Relaxed structures from a DFT study of an O vacancy near the interface of amorphous Al2O3 on amorphous In3GaZn2O8

They can include metastable forms and reference structures, such as a clean host or a free molecule. Learned potentials proposed many of the starting structures, and made any amorphous part.

A periodic cell (Al52Ga10In30O157Zn20, charge +1, net moment 1 μB), relaxed in r2SCAN:
269
Lattice="11 0 0 0 11 0 0 0 26.1985" pbc="T T T"
O 7.542 9.479 0.249
O 0.339 10.071 0.213
In 8.239 3.524 0.414
O 5.536 7.162 0.622
In 2.557 3.74 0.651
Zn 6.944 0.244 0.812
Zn 3.609 0.329 0.779
O 9.224 5.186 1.023
Ga 5.73 5.275 1.057
In 3.462 7.449 1.11
In 9.394 9.103 1.088
O 5.984 3.197 1.157
O 1.312 7.732 1.165
O 3.854 5.213 1.427
In 0.092 6.025 1.434
Zn 0.048 2.42 1.632
O 9.181 2.233 1.716
O 3.275 9.667 1.745
O 3.299 2.028 1.917
Zn 1.338 9.711 1.964
O 1.039 3.975 2.28
O 5.852 0.107 2.429
O 9.445 7.49 2.422
O 0.865 0.785 2.564
O 8.853 10.513 2.579
Zn 8.455 5.728 2.73
In 5.339 2.117 2.792
O 6.521 5.631 2.768
O 3.929 7.249 3.177
Zn 4.114 5.172 3.427
Ga 10.33 0.089 3.504
Ga 2.345 1.529 3.471
Zn 8.869 2.716 3.541
O 0.566 6.502 3.633
O 0.245 9.434 3.646
In 4.276 9.442 3.58
O 7.161 1.956 3.951
O 9.433 4.494 4.026
Ga 10.19 7.729 4.133
In 7.258 10.683 4.144
O 4.7 3.506 4.213
O 6.145 8.909 4.22
O 3.537 0.353 4.29
In 0.639 4.425 4.327
Zn 2.309 7.108 4.304
O 10.038 1.484 4.617
In 6.403 6.874 4.589
O 2.652 5.275 4.845
O 1.764 2.563 4.884
O 8.534 7.11 5.025
O 2.948 8.701 5.238
Zn 1.179 9.476 5.383
In 6.306 2.867 5.631
O 8.82 10.134 5.587
O 6.836 4.981 5.703
O 10.84 8.085 5.92
O 6.335 0.471 5.99
Zn 4.305 0.491 6.057
In 8.947 4.981 6.07
In 3.133 3.855 6.192
O 0.097 4.816 6.327
O 5.166 6.929 6.309
In 9.126 1.017 6.468
Zn 1.164 1.548 6.49
O 4.517 2.362 6.635
O 8.123 2.932 6.759
In 8.865 8.385 6.851
O 1.227 10.625 6.883
Zn 0.38 6.544 7.076
In 3.869 8.244 7.137
Zn 5.84 5.449 7.336
O 10.611 1.897 7.514
O 4.293 10.294 7.645
O 2.111 2.788 7.726
O 9.348 6.412 7.677
O 1.782 7.735 7.877
O 7.16 8.728 8.014
In 6.424 10.736 8.001
O 4.155 4.693 8.113
Ga 0.926 9.439 8.223
O 8.341 0.53 8.396
In 3.97 2.53 8.718
O 10.172 9.14 8.821
O 5.916 1.661 8.928
In 7.757 2.731 8.851
O 6.822 4.789 8.939
In 0.354 2.95 9.075
Zn 8.641 5.556 9.266
O 4.346 8.017 9.269
O 9.436 3.799 9.704
Zn 2.286 7.459 9.812
O 1.821 9.63 9.848
In 6.547 8.115 9.909
In 3.95 10.101 9.867
O 3.24 1.078 10.096
In 4.855 5.158 10.08
In 9.246 0.009 10.177
Ga 10.153 7.997 10.343
O 6.068 10.156 10.283
O 10.82 1.301 10.408
O 1.853 3.566 10.377
O 8.493 7.151 10.444
O 0.524 6.829 10.556
Zn 1.44 0.386 10.659
O 4.655 3.21 10.739
Zn 5.961 1.639 10.936
O 7.935 1.621 10.886
O 3.197 6.248 11.074
O 5.987 6.491 11.191
O 9.795 9.441 11.543
Ga 3.043 2.58 11.567
In 1.434 5.158 11.715
In 9.194 2.921 11.851
O 3.763 9.535 12.018
Zn 7.869 6.375 12.18
In 4.42 7.482 12.298
O 2.079 1.104 12.413
O 10.819 3.949 12.412
O 7.913 4.506 12.588
O 5.288 1.188 12.699
O 6.218 8.493 12.742
Zn 5.634 10.318 12.666
O 2.862 3.913 12.839
O 9.961 1.376 13.296
Ga 9.971 8.911 13.325
Ga 0.759 1.545 13.613
O 8.771 7.484 13.635
O 0.759 8.555 13.577
In 2.469 9.923 13.557
O 0.926 5.746 13.772
O 3.247 7.527 14
Al 10.92 4.365 14.111
Ga 5.895 2.01 14.21
O 5.631 3.847 14.223
Al 7.467 4.219 14.271
Zn 3.781 4.343 14.387
Al 1.519 7.198 14.398
O 7.694 2.432 14.511
In 7.153 8.526 14.574
O 1.206 0.099 14.699
O 0.879 3.005 14.72
O 6.427 10.487 14.664
O 9.408 9.877 14.847
O 9.431 4.684 14.99
In 9.139 1.075 15.223
O 7.167 5.691 15.319
O 3.065 9.476 15.618
O 5.242 1.556 15.947
O 3.998 5.82 15.876
Al 8.816 6.117 15.929
Al 3.65 7.717 15.89
O 5.615 7.713 15.925
O 1.842 6.927 16.099
Al 6.169 0.066 16.296
O 2.995 3.567 16.251
Al 9.834 8.99 16.338
Al 1.835 10.584 16.318
Al 5.7 5.847 16.382
Al 1.194 2.688 16.468
O 8.229 8.132 16.573
O 10.369 2.118 16.662
Al 2.319 5.256 16.669
O 7.87 0.33 16.823
O 2.049 1.217 16.919
Al 4.512 2.872 16.955
O 0.634 4.353 17.039
O 0.307 9.758 16.976
O 5.697 4.19 17.211
Al 9.762 3.646 17.372
O 5.527 9.825 17.372
O 8.835 5.209 17.476
Al 6.561 8.238 17.479
O 8.017 2.899 17.796
O 3.795 7.814 17.824
O 6.552 6.421 17.959
Al 7.236 4.468 18.096
O 2.604 10.298 18.19
Al 7.916 1.25 18.349
O 2.521 5.373 18.419
Al 4.106 9.451 18.353
O 4.189 2.076 18.47
Al 2.522 1.198 18.746
Al 0.843 9.668 18.716
O 1.415 2.64 18.857
Al 2.698 7.011 18.966
O 6.452 0.633 19.145
Al 1.095 4.429 19.085
O 10.157 3.542 19.167
O 1.32 8.046 19.184
O 6.846 8.574 19.217
O 10.143 9.143 19.282
O 9.325 0.929 19.375
O 0.012 5.803 19.433
O 0.799 0.267 19.568
Al 10.869 1.916 19.56
Al 7.191 6.829 19.697
O 7.478 4.788 19.849
Al 10.639 7.482 19.921
Al 5.068 1.589 19.976
Al 9.414 5.078 19.966
O 8.901 6.85 20.042
O 4.525 9.398 20.128
Al 6.371 10.028 20.287
Al 9.465 10.402 20.279
O 3.341 0.925 20.413
O 3.423 6.823 20.551
O 1.809 4.378 20.908
O 5.911 6.432 20.875
O 5.909 2.874 20.969
O 7.955 10.258 21.072
O 0.407 1.953 21.297
Al 6.11 4.674 21.328
Al 4.811 7.804 21.316
O 5.557 0.404 21.378
Al 0.939 0.242 21.493
O 2.059 9.864 21.542
Al 3.78 10.525 21.491
O 9.824 4.667 21.636
O 0.128 7.467 21.631
Al 2.925 5.546 21.658
O 10.398 10.444 21.75
O 6.156 8.827 21.95
Al 1.352 3.148 22.096
O 4.34 4.608 22.203
Al 6.494 1.711 22.314
Al 1.675 8.201 22.4
Al 0.092 5.795 22.539
O 3.606 8.318 22.588
O 8.155 2.317 22.696
Al 7.532 9.611 22.661
O 7.16 4.883 22.829
O 1.871 6.354 22.817
O 2.741 2.45 23.004
Al 8.801 4.125 22.984
O 0.625 4.093 23.348
O 3.965 10.95 23.299
O 1.006 0.452 23.438
Al 10.417 10.02 23.445
Al 4.121 3.433 23.518
O 8.947 8.922 23.478
O 6.998 0.108 23.567
O 5.566 2.419 23.688
O 9.78 5.91 23.77
Al 2.637 0.898 23.892
O 0.717 8.837 23.869
O 4.964 6.448 24.067
Al 6.512 5.774 24.241
Al 4.101 7.917 24.221
Al 8.538 1.537 24.271
Al 9.201 7.398 24.428
Al 5.388 10.812 24.36
O 9.816 0.342 24.578
O 9.326 3.375 24.608
O 5.346 9.106 24.823
O 7.508 7.127 24.851
Al 0.054 3.863 24.979
O 3.981 3.398 25.302
Al 0.519 0.614 25.375
O 2.776 8.047 25.355
O 2.337 0.628 25.567
Al 5.665 2.599 25.594
O 6.557 4.611 25.577
Al 0.984 8.415 25.632
O 7.441 1.797 25.656
O 5.17 0.775 25.837
O 10.227 7.778 25.804
Al 6.507 8.222 25.839
O 0.448 2.342 25.869
O 1.001 4.965 25.983

A periodic cell (Al52Ga10In30O157Zn20, charge +1, net moment 1 μB), relaxed in r2SCAN:
269
Lattice="11 0 0 0 11 0 0 0 26.1985" pbc="T T T"
O 7.54 9.474 0.245
O 0.341 10.064 0.211
In 8.209 3.537 0.409
O 5.41 7.125 0.382
In 2.536 3.699 0.63
Zn 3.647 0.298 0.753
Zn 6.958 0.266 0.758
O 9.168 5.21 0.982
Ga 5.685 5.278 0.982
O 6.013 3.239 1.092
In 3.408 7.427 1.127
In 9.399 9.105 1.086
O 1.282 7.73 1.168
O 3.821 5.192 1.397
In 0.063 6.008 1.437
Zn 0.04 2.366 1.644
O 9.17 2.221 1.667
O 3.272 9.644 1.73
O 3.295 2.001 1.881
Zn 1.334 9.718 1.978
O 1.019 3.935 2.269
O 5.855 0.121 2.354
O 9.453 7.472 2.389
O 0.861 0.75 2.579
O 8.86 10.51 2.563
In 5.352 2.123 2.724
O 6.491 5.699 2.661
Zn 8.428 5.726 2.727
O 3.918 7.222 3.173
Zn 4.084 5.14 3.406
Ga 2.354 1.514 3.461
Zn 8.871 2.689 3.507
Ga 10.317 0.044 3.552
O 0.559 6.464 3.611
In 4.234 9.42 3.588
O 0.243 9.4 3.656
O 7.153 1.947 3.906
O 9.408 4.476 3.999
O 4.707 3.483 4.145
Ga 10.192 7.696 4.102
In 7.242 10.683 4.098
O 6.125 8.909 4.174
O 3.547 0.337 4.277
In 0.62 4.386 4.318
Zn 2.294 7.066 4.32
O 10.023 1.482 4.607
In 6.355 6.862 4.551
O 2.638 5.229 4.83
O 1.758 2.53 4.878
O 8.505 7.082 4.949
O 2.892 8.688 5.225
Zn 1.124 9.447 5.44
O 8.838 10.134 5.52
In 6.291 2.872 5.58
O 6.815 4.98 5.662
O 10.799 8.036 5.905
Zn 4.33 0.483 6.038
O 6.361 0.462 5.969
In 8.926 4.935 6.064
In 3.081 3.835 6.227
O 0.077 4.813 6.308
O 5.102 6.893 6.258
In 9.092 1.007 6.465
Zn 1.138 1.5 6.481
O 4.526 2.357 6.6
In 8.818 8.34 6.736
O 8.065 2.925 6.766
O 1.083 10.588 6.947
Zn 0.332 6.52 7.11
In 3.818 8.222 7.11
Zn 5.81 5.434 7.306
O 10.565 2.014 7.41
O 4.306 10.278 7.631
O 2.119 2.683 7.727
O 9.291 6.395 7.662
O 1.71 7.723 7.897
O 7.128 8.701 7.867
In 6.45 10.722 7.976
O 4.126 4.643 8.087
Ga 0.844 9.407 8.313
O 8.357 0.52 8.423
In 3.999 2.456 8.685
In 7.737 2.703 8.867
O 6.777 4.828 8.945
O 5.916 1.584 8.994
O 10.131 9.164 9.045
In 0.316 2.88 9.063
O 4.338 7.947 9.183
Zn 8.64 5.542 9.287
O 9.405 3.779 9.728
In 6.534 7.933 9.688
Zn 2.255 7.465 9.835
In 3.977 10.045 9.839
O 1.86 9.566 9.879
O 3.24 1.027 10.076
In 4.768 5.15 10.053
O 1.798 3.558 10.322
O 6.137 9.95 10.259
In 9.207 10.953 10.271
O 10.836 1.201 10.356
O 8.447 7.094 10.532
Ga 10.099 7.982 10.537
O 0.495 6.827 10.594
Zn 1.448 0.306 10.673
O 4.635 3.187 10.727
O 7.939 1.645 10.938
Zn 5.961 1.732 11.048
O 3.181 6.263 11.088
O 5.901 6.507 11.177
Ga 2.977 2.542 11.465
In 1.414 5.173 11.663
O 9.687 9.324 11.818
In 9.144 3.025 11.889
O 3.873 9.438 12.008
Zn 7.628 6.473 12.258
Zn 5.881 10.068 12.257
O 2.135 1.035 12.4
O 10.753 4.1 12.411
In 4.459 7.421 12.384
O 7.779 4.576 12.638
O 5.486 0.859 12.7
O 2.791 3.868 12.718
O 6.465 8.327 12.962
O 10.049 1.52 13.277
Ga 0.846 1.49 13.62
Ga 10.04 8.884 13.617
In 2.612 9.887 13.615
O 0.825 8.535 13.656
O 1.111 5.709 13.814
O 5.355 3.419 14.105
Al 6.986 4.04 14.108
Al 0.107 4.324 14.1
O 3.319 7.623 14.07
O 8.962 7.363 14.318
Ga 5.928 1.528 14.362
O 7.627 2.407 14.443
Zn 3.541 3.911 14.393
Al 1.611 7.193 14.444
O 1.258 0.059 14.695
O 1.094 2.975 14.692
In 7.227 8.833 14.819
O 9.363 10.049 14.902
O 9.729 4.53 15.139
O 6.564 10.795 15.121
In 9.204 1.308 15.175
O 7.046 5.488 15.192
Al 8.766 5.967 15.509
O 3.093 9.522 15.718
O 4.009 5.916 15.969
Al 3.681 7.778 15.993
O 5.661 7.784 15.988
O 5.229 1.598 16.139
O 1.851 7.004 16.156
O 3.045 3.63 16.297
Al 5.702 5.907 16.387
Al 1.814 10.619 16.362
Al 1.287 2.729 16.498
O 10.49 2.218 16.619
Al 2.402 5.357 16.721
Al 9.433 9.82 16.723
O 8.132 8.61 16.804
Al 6.252 0.309 16.857
O 2.111 1.25 16.94
O 8.37 0.308 17.022
Al 4.556 2.956 17.044
O 0.75 4.432 17.029
Al 9.89 3.898 17.086
O 0.208 9.956 17.052
O 5.746 4.25 17.218
O 8.883 5.456 17.251
O 8.195 3.086 17.493
Al 6.538 8.295 17.576
O 5.535 9.876 17.58
Al 7.36 4.605 17.939
O 6.606 6.449 17.93
O 3.806 7.853 17.917
O 2.562 10.328 18.243
Al 8.148 1.557 18.305
Al 4.066 9.488 18.449
O 2.561 5.441 18.489
O 6.466 1.131 18.571
O 4.095 2.24 18.561
Al 2.528 1.249 18.79
Al 0.832 9.732 18.755
O 1.423 2.694 18.872
O 10.175 3.644 19.044
Al 1.107 4.489 19.057
Al 2.742 7.063 19.1
O 1.331 8.104 19.252
O 6.774 8.484 19.327
O 10.12 9.226 19.299
O 0.044 5.866 19.441
O 9.286 1.097 19.546
O 0.749 0.347 19.595
Al 10.869 2.033 19.564
O 7.563 4.779 19.736
Al 7.21 6.774 19.688
Al 5.141 1.616 19.872
Al 9.459 5.102 19.944
Al 10.625 7.533 19.926
O 8.914 6.863 20.053
O 4.482 9.419 20.186
Al 9.419 10.476 20.302
O 3.403 0.868 20.418
Al 6.277 9.734 20.496
O 3.476 6.815 20.7
O 5.954 2.885 20.93
O 1.778 4.398 20.929
O 5.972 6.351 20.898
O 7.946 10.07 21.044
O 5.847 0.437 21.092
O 0.352 2.019 21.316
Al 6.167 4.621 21.281
Al 0.844 0.302 21.497
O 1.888 9.866 21.499
Al 3.611 10.37 21.456
O 9.853 4.666 21.615
Al 2.897 5.507 21.706
O 0.085 7.487 21.655
Al 4.884 7.505 21.769
O 10.299 10.535 21.801
Al 1.322 3.175 22.109
O 6.141 8.78 22.079
Al 6.577 1.691 22.224
O 4.332 4.578 22.236
Al 1.618 8.216 22.406
Al 0.077 5.812 22.531
O 3.515 8.5 22.615
O 8.201 2.345 22.681
Al 7.58 9.592 22.695
O 7.177 4.874 22.795
O 1.853 6.381 22.838
O 2.702 2.427 22.974
Al 8.835 4.169 22.988
O 4.016 0.012 23.159
O 0.993 0.456 23.425
O 0.625 4.124 23.371
O 7.018 0.111 23.499
Al 4.121 3.338 23.462
O 8.968 8.927 23.531
Al 10.415 10.045 23.473
O 5.57 2.335 23.614
O 5.045 6.742 23.554
O 9.724 5.9 23.74
Al 2.644 0.866 23.832
O 0.708 8.858 23.888
Al 6.457 5.834 24.116
Al 4.059 8.069 24.233
Al 8.597 1.6 24.261
Al 5.403 10.906 24.285
Al 9.177 7.383 24.44
O 9.832 0.371 24.61
O 9.354 3.38 24.62
O 7.453 7.153 24.799
O 5.316 9.207 24.833
Al 0.077 3.851 24.998
O 3.965 3.37 25.242
Al 0.557 0.6 25.378
O 6.405 4.653 25.437
O 2.752 8.006 25.358
O 2.381 0.541 25.506
Al 5.668 2.628 25.528
O 7.441 1.832 25.601
Al 0.961 8.405 25.641
O 5.177 0.814 25.795
O 10.213 7.756 25.802
Al 6.48 8.267 25.806
O 0.534 2.334 25.873
O 0.991 4.975 25.993

A periodic cell (Al52Ga10In30O157Zn20, charge +2), relaxed in r2SCAN:
269
Lattice="11 0 0 0 11 0 0 0 26.1985" pbc="T T T"
O 0.335 10.057 0.218
O 7.534 9.466 0.257
In 8.22 3.521 0.404
O 5.418 7.117 0.395
In 2.538 3.699 0.623
Zn 3.634 0.297 0.745
Zn 6.93 0.251 0.751
O 9.17 5.193 0.999
Ga 5.691 5.271 0.985
O 6.018 3.235 1.1
In 3.415 7.422 1.125
In 9.396 9.098 1.082
O 1.288 7.725 1.172
O 3.826 5.185 1.404
In 0.06 6.011 1.426
Zn 0.047 2.376 1.634
O 9.179 2.211 1.676
O 3.273 9.644 1.733
O 3.303 1.997 1.886
Zn 1.335 9.706 1.972
O 1.027 3.937 2.273
O 5.855 0.109 2.376
O 9.455 7.467 2.395
O 0.868 0.754 2.574
O 8.866 10.492 2.58
In 5.359 2.118 2.726
O 6.49 5.691 2.679
Zn 8.43 5.717 2.732
O 3.929 7.223 3.175
Zn 4.084 5.128 3.403
Ga 10.333 0.052 3.53
Ga 2.359 1.513 3.459
Zn 8.88 2.682 3.511
O 0.565 6.468 3.619
In 4.247 9.425 3.58
O 0.251 9.402 3.662
O 7.16 1.94 3.913
O 9.412 4.467 4.01
Ga 10.196 7.699 4.104
In 7.253 10.675 4.104
O 4.706 3.472 4.158
O 6.123 8.908 4.204
O 3.536 0.328 4.291
In 0.626 4.392 4.317
Zn 2.302 7.067 4.309
In 6.355 6.857 4.549
O 10.024 1.462 4.617
O 2.647 5.231 4.838
O 1.758 2.53 4.877
O 8.506 7.075 4.958
O 2.902 8.682 5.233
Zn 1.134 9.444 5.437
In 6.299 2.862 5.583
O 8.817 10.122 5.558
O 6.821 4.97 5.668
O 10.797 8.041 5.913
Zn 4.337 0.478 6.038
O 6.364 0.461 5.978
In 8.931 4.934 6.066
In 3.092 3.818 6.213
O 0.081 4.813 6.311
O 5.119 6.889 6.268
In 9.1 0.997 6.474
Zn 1.133 1.505 6.476
O 4.535 2.349 6.61
In 8.814 8.326 6.743
O 8.068 2.914 6.776
O 1.087 10.59 6.943
Zn 0.34 6.521 7.1
In 3.831 8.217 7.105
Zn 5.813 5.418 7.306
O 10.564 2.016 7.416
O 4.319 10.27 7.633
O 2.125 2.681 7.723
O 9.293 6.389 7.673
O 1.718 7.725 7.893
O 7.137 8.691 7.894
In 6.459 10.715 7.977
O 4.132 4.64 8.092
Ga 0.851 9.41 8.306
O 8.366 0.505 8.436
In 4.002 2.455 8.687
In 7.749 2.693 8.872
O 5.929 1.584 8.992
O 6.779 4.833 8.952
O 10.14 9.165 9.04
In 0.325 2.875 9.068
O 4.353 7.943 9.178
Zn 8.645 5.534 9.298
O 9.404 3.769 9.732
In 6.538 7.93 9.708
Zn 2.253 7.464 9.828
In 3.985 10.037 9.834
O 1.869 9.562 9.871
O 3.264 1.018 10.074
In 4.774 5.144 10.057
O 10.862 1.183 10.341
O 1.81 3.555 10.319
O 6.138 9.947 10.264
In 9.23 10.955 10.273
O 8.444 7.096 10.536
Ga 10.099 7.981 10.524
O 0.489 6.823 10.583
Zn 1.478 0.307 10.675
O 4.643 3.182 10.723
O 7.951 1.629 10.94
Zn 5.964 1.716 11.039
O 3.181 6.264 11.07
O 5.906 6.506 11.179
Ga 2.989 2.552 11.478
In 1.413 5.171 11.661
O 9.675 9.336 11.793
In 9.131 3.017 11.913
O 3.866 9.433 11.995
Zn 7.648 6.493 12.294
Zn 5.866 10.07 12.269
O 2.143 1.053 12.396
O 10.764 4.073 12.398
In 4.455 7.415 12.377
O 7.771 4.579 12.618
O 5.476 0.86 12.688
O 2.812 3.896 12.711
O 6.45 8.332 12.953
O 10.049 1.502 13.27
Ga 0.846 1.488 13.621
O 0.81 8.528 13.627
Ga 10.029 8.889 13.6
In 2.609 9.874 13.609
O 1.091 5.714 13.791
O 3.307 7.62 14.048
O 5.348 3.411 14.086
Al 6.976 4.038 14.089
Al 0.105 4.317 14.091
O 8.93 7.35 14.253
Ga 5.922 1.529 14.353
O 7.629 2.404 14.401
Zn 3.54 3.918 14.401
Al 1.599 7.191 14.429
O 1.256 0.045 14.678
O 1.101 2.974 14.683
In 7.212 8.834 14.816
O 9.348 10.035 14.887
O 9.715 4.526 15.109
O 6.554 10.795 15.104
In 9.194 1.308 15.171
O 7.032 5.49 15.165
Al 8.752 5.959 15.485
O 3.09 9.513 15.698
O 4 5.91 15.948
Al 3.674 7.771 15.987
O 5.654 7.778 15.973
O 5.23 1.598 16.128
O 1.844 7.003 16.137
O 3.04 3.627 16.296
Al 5.694 5.901 16.376
Al 1.812 10.611 16.352
Al 1.285 2.727 16.5
O 10.485 2.218 16.602
Al 2.391 5.356 16.713
Al 9.428 9.811 16.716
O 8.129 8.594 16.783
Al 6.244 0.304 16.851
O 2.11 1.243 16.922
O 8.363 0.301 17.006
Al 4.551 2.952 17.04
O 0.74 4.435 17.009
O 0.204 9.948 17.035
Al 9.885 3.895 17.079
O 5.743 4.245 17.2
O 8.871 5.451 17.224
O 8.189 3.078 17.479
Al 6.534 8.285 17.569
O 5.531 9.865 17.563
Al 7.355 4.6 17.929
O 6.598 6.444 17.919
O 3.799 7.846 17.905
O 2.559 10.318 18.224
Al 8.142 1.55 18.296
Al 4.065 9.481 18.442
O 2.553 5.439 18.478
O 6.462 1.121 18.563
O 4.091 2.231 18.554
Al 0.828 9.724 18.742
Al 2.522 1.239 18.778
O 1.415 2.689 18.841
O 10.17 3.64 19.032
Al 1.104 4.485 19.055
Al 2.739 7.059 19.097
O 1.327 8.1 19.246
O 6.772 8.478 19.318
O 10.113 9.222 19.283
O 0.04 5.859 19.439
O 9.285 1.088 19.532
Al 10.866 2.026 19.55
O 0.753 0.342 19.579
O 7.56 4.774 19.723
Al 7.205 6.765 19.683
Al 5.134 1.609 19.868
Al 9.454 5.095 19.942
Al 10.62 7.527 19.921
O 8.91 6.857 20.045
O 4.479 9.415 20.176
Al 9.414 10.468 20.293
O 3.397 0.862 20.409
Al 6.274 9.726 20.492
O 3.475 6.806 20.694
O 5.949 2.879 20.927
O 1.781 4.384 20.917
O 5.972 6.343 20.897
O 7.941 10.067 21.04
O 5.838 0.429 21.091
O 0.355 2.011 21.3
Al 6.157 4.614 21.285
Al 3.613 10.368 21.449
Al 0.844 0.294 21.482
O 1.891 9.861 21.497
O 9.848 4.659 21.612
Al 2.894 5.498 21.699
O 0.079 7.484 21.651
Al 4.883 7.495 21.769
O 10.299 10.526 21.788
Al 1.321 3.166 22.102
O 6.138 8.775 22.077
Al 6.572 1.687 22.218
O 4.329 4.571 22.237
Al 1.616 8.209 22.4
Al 0.072 5.807 22.526
O 3.513 8.488 22.612
O 8.197 2.335 22.679
Al 7.579 9.585 22.692
O 7.173 4.863 22.796
O 1.848 6.372 22.829
O 2.698 2.418 22.974
Al 8.832 4.156 22.985
O 4.013 0.003 23.159
O 0.983 0.448 23.42
O 0.623 4.115 23.363
O 7.021 0.105 23.503
Al 4.117 3.33 23.462
O 8.969 8.922 23.529
Al 10.418 10.041 23.462
O 5.567 2.325 23.617
O 5.047 6.736 23.559
O 9.725 5.891 23.742
Al 2.635 0.853 23.825
O 0.707 8.85 23.888
Al 6.46 5.826 24.118
Al 4.058 8.065 24.23
Al 8.582 1.577 24.256
Al 5.401 10.902 24.283
Al 9.179 7.377 24.436
O 9.828 0.36 24.61
O 9.351 3.369 24.62
O 7.457 7.145 24.803
O 5.315 9.202 24.837
Al 0.076 3.844 24.989
O 3.967 3.366 25.245
Al 0.548 0.594 25.373
O 6.409 4.646 25.443
O 2.754 8 25.361
O 2.372 0.529 25.501
Al 5.67 2.626 25.528
O 7.438 1.822 25.605
Al 0.962 8.399 25.638
O 5.176 0.806 25.802
O 10.214 7.742 25.807
Al 6.481 8.259 25.805
O 0.535 2.329 25.871
O 0.988 4.967 25.992
